Relaxed structures from a DFT study of randomly placed interstitial O atoms in NiAl (Pm-3m); 2.8 per 100 lattice sites

They can include metastable forms, forms that only their symmetry keeps from distorting, and reference structures, such as a clean host or a free molecule. Many lattices were held, and may come from another functional. Learned potentials proposed many of the starting structures, and made any amorphous part.

A periodic cell (106 Al, 106 Ni and 6 O atoms), relaxed in PBEsol with the lattice free:
218
Lattice="0.006 -11.5291 5.7917 2.8853 -5.7583 -11.5677 14.4527 2.8767 2.8999" pbc="T T T"
Al 4.299 -7.194 -10.095
O 5.313 -5.647 -10.126
Ni 5.815 -8.648 -8.679
Ni 2.696 -5.774 -8.703
Ni 8.689 -5.95 -8.599
Ni 11.504 -5.813 -8.634
Ni 2.821 -8.458 -8.34
Ni 6.046 -5.866 -8.321
Al 4.304 -4.526 -7.351
Al 4.316 -12.995 -7.216
Al 4.296 -10.089 -7.227
Al 7.23 -10.115 -7.225
Al 10.14 -7.273 -7.195
Al 4.377 -7.21 -7.174
Al 12.983 -7.232 -7.22
Al 7.299 -4.293 -7.19
Al 10.11 -4.34 -7.217
Al 12.95 -4.336 -7.227
Al 15.793 -4.309 -7.242
Al 7.32 -7.334 -7.125
Ni 2.835 -14.444 -5.832
Ni 5.784 -14.373 -5.818
Ni 2.852 -11.549 -5.805
Ni 5.744 -11.515 -5.796
Ni 8.72 -11.528 -5.789
Ni 11.605 -11.501 -5.791
Ni 5.795 -8.707 -5.783
Ni 11.584 -8.673 -5.768
Ni 14.446 -8.656 -5.753
Ni 2.851 -8.608 -5.805
Ni 2.879 -5.775 -5.76
Ni 5.813 -5.78 -5.764
Ni 8.733 -5.815 -5.766
Ni 11.558 -5.793 -5.78
Ni 14.411 -5.771 -5.795
Ni 8.684 -2.858 -5.786
Ni 11.556 -2.889 -5.783
Ni 14.368 -2.896 -5.778
Ni 17.286 -8.792 -5.675
Ni 8.722 -8.735 -5.747
Ni 2.645 -2.882 -5.658
Ni 6.032 -2.891 -5.6
Al 4.21 -15.736 -4.369
O 8.629 -15.11 -4.364
Al 4.303 -12.951 -4.37
Al 7.254 -12.928 -4.391
Al 4.305 -10.091 -4.38
Al 7.261 -10.124 -4.361
Al 4.344 -7.223 -4.361
Al 7.275 -7.234 -4.35
Al 10.131 -4.339 -4.351
Al 15.867 -1.485 -4.363
Al 10.104 -1.443 -4.357
Al 7.064 -15.999 -4.333
Al 12.969 -12.952 -4.318
Al 10.156 -12.926 -4.329
Al 10.151 -10.11 -4.317
Al 12.997 -10.089 -4.318
Al 15.831 -10.117 -4.304
Al 10.138 -7.241 -4.327
Al 12.986 -7.215 -4.333
Al 15.855 -7.214 -4.318
Al 1.396 -4.366 -4.323
Al 4.334 -4.384 -4.318
Al 7.313 -4.38 -4.317
Al 12.962 -4.338 -4.336
Al 15.774 -4.277 -4.27
Al 12.962 -1.429 -4.348
Ni 5.852 -14.304 -3.065
Ni 2.813 -8.652 -3.076
Ni 2.762 -14.416 -3.028
Ni 2.829 -11.507 -2.963
Ni 5.843 -8.685 -3.048
Ni 11.542 -14.399 -2.886
Ni 14.359 -14.406 -2.892
Ni 17.169 -14.412 -2.9
Ni 5.807 -11.512 -2.925
Ni 8.69 -11.536 -2.885
Ni 11.574 -11.501 -2.851
Ni 14.394 -11.524 -2.857
Ni 8.684 -8.687 -2.915
Ni 11.558 -8.662 -2.879
Ni 14.41 -8.636 -2.886
Ni 2.838 -5.821 -2.903
Ni 5.846 -5.809 -2.934
Ni 8.721 -5.79 -2.894
Ni 11.541 -5.779 -2.891
Ni 14.377 -5.775 -2.881
Ni 5.794 -2.955 -2.941
Ni 2.869 -2.934 -2.944
Ni 8.724 -2.904 -2.906
Ni 11.542 -2.874 -2.92
Ni 14.366 -2.895 -2.847
Ni 8.685 -14.225 -2.631
Al 4.316 -10.15 -1.552
Al 4.347 -7.109 -1.56
Al 15.795 -12.979 -1.462
Al 4.315 -12.818 -1.529
Al 1.435 -10.079 -1.462
Al 7.23 -10.08 -1.452
Al 15.843 -10.078 -1.474
Al 1.43 -7.259 -1.482
Al 7.253 -7.223 -1.473
Al 15.85 -7.211 -1.493
Al 4.324 -4.354 -1.473
Al 7.256 -4.364 -1.475
Al 10.131 -4.329 -1.451
Al 15.837 -4.329 -1.466
Al 4.402 -1.569 -1.542
Al 7.249 -1.525 -1.479
Al 1.513 -1.351 -1.463
O 13.77 0.002 -1.459
Al 12.973 -12.962 -1.421
Al 7.194 -12.906 -1.4
Al 10.159 -12.918 -1.389
Al 10.106 -10.08 -1.436
Al 12.992 -10.069 -1.421
Al 10.113 -7.222 -1.448
Al 12.965 -7.217 -1.442
Al 1.455 -4.378 -1.431
Al 12.958 -4.351 -1.437
Al 12.872 -1.555 -1.419
Al 10.093 -1.458 -1.445
O 4.366 -14.445 -0.804
O 4.338 -8.628 -0.599
Ni 3.158 -0.037 -0.36
Ni 5.804 -0.194 -0.083
Ni 5.754 -11.515 0.031
Ni 8.67 -11.502 0.016
Ni 11.558 -11.493 0.018
Ni 14.437 -11.505 0.008
Ni 8.669 -8.638 0.009
Ni 11.523 -8.644 0.004
Ni 14.436 -8.604 -0.008
Ni 2.884 -5.792 -0.027
Ni 5.779 -5.761 -0.018
Ni 8.703 -5.759 -0.018
Ni 11.55 -5.78 0.003
Ni 14.421 -5.785 -0.028
Ni 5.804 -2.978 -0.049
Ni 2.912 -2.883 0.021
Ni 8.686 -2.923 -0.002
Ni 14.408 -2.919 -0.014
Ni 8.6 -0.05 -0.025
Ni 2.948 -11.496 0.066
Ni 11.531 -2.884 0.052
Ni 11.365 -0.025 0.077
Ni 2.582 -8.661 0.192
Ni 6.098 -8.625 0.187
Ni 14.576 0.045 0.26
Al 10.094 -10.072 1.44
Al 12.977 -10.052 1.436
Al 15.921 -10.006 1.415
Al 10.12 -7.198 1.443
Al 12.993 -7.213 1.447
Al 1.557 -4.406 1.436
Al 4.349 -4.354 1.433
Al 12.992 -4.368 1.434
Al 7.252 -4.346 1.425
Al 10.127 -4.339 1.445
Al 4.426 -1.541 1.441
Al 7.23 -1.514 1.445
Al 12.888 1.448 1.426
Al 4.359 -12.975 1.473
Al 1.444 -12.906 1.484
Al 7.283 -12.949 1.488
Al 1.39 -10.129 1.528
Al 4.381 -10.07 1.49
Al 7.28 -10.115 1.508
Al 1.368 -7.187 1.511
Al 4.332 -7.166 1.472
Al 7.302 -7.133 1.483
Al 10.064 -1.473 1.478
Al 12.984 -1.447 1.463
Al 7.319 1.342 1.455
Al 10.051 1.425 1.473
Ni 14.555 -11.486 2.576
Ni 14.478 0.177 2.638
Ni 11.413 -11.519 2.835
Ni 14.434 -3.038 2.823
Ni 5.844 -11.562 2.911
Ni 2.972 -11.496 2.907
Ni 8.667 -11.543 2.914
Ni 2.897 -8.631 2.893
Ni 5.82 -8.574 2.88
Ni 8.712 -8.641 2.915
Ni 11.523 -8.649 2.875
Ni 14.431 -8.619 2.916
Ni 11.573 -5.779 2.891
Ni 14.444 -5.812 2.915
Ni 2.848 -5.741 2.933
Ni 5.806 -5.719 2.889
Ni 8.727 -5.733 2.888
Ni 5.815 -2.974 2.91
Ni 8.674 -2.928 2.897
Ni 11.574 -2.903 2.87
Ni 11.496 -0.023 2.918
Al 1.441 -10.106 4.344
Al 7.241 -10.093 4.34
Al 4.435 -10.017 4.292
Al 12.885 -9.963 4.348
Al 10.124 -7.206 4.341
Al 4.311 -7.144 4.296
Al 7.315 -7.138 4.288
Al 7.268 -4.344 4.347
Al 10.149 -4.322 4.338
Al 12.898 -1.529 4.344
Al 10.08 -10.104 4.359
Al 12.968 -7.195 4.353
Al 12.997 -4.351 4.351
O 14.459 -0.613 4.38
Ni 5.844 -8.439 5.494
Ni 11.48 -8.656 5.818
Ni 8.67 -8.637 5.806
Ni 14.375 -8.626 5.8
Ni 11.526 -5.772 5.791
Ni 14.392 -5.813 5.851
Al 12.928 -7.218 7.239
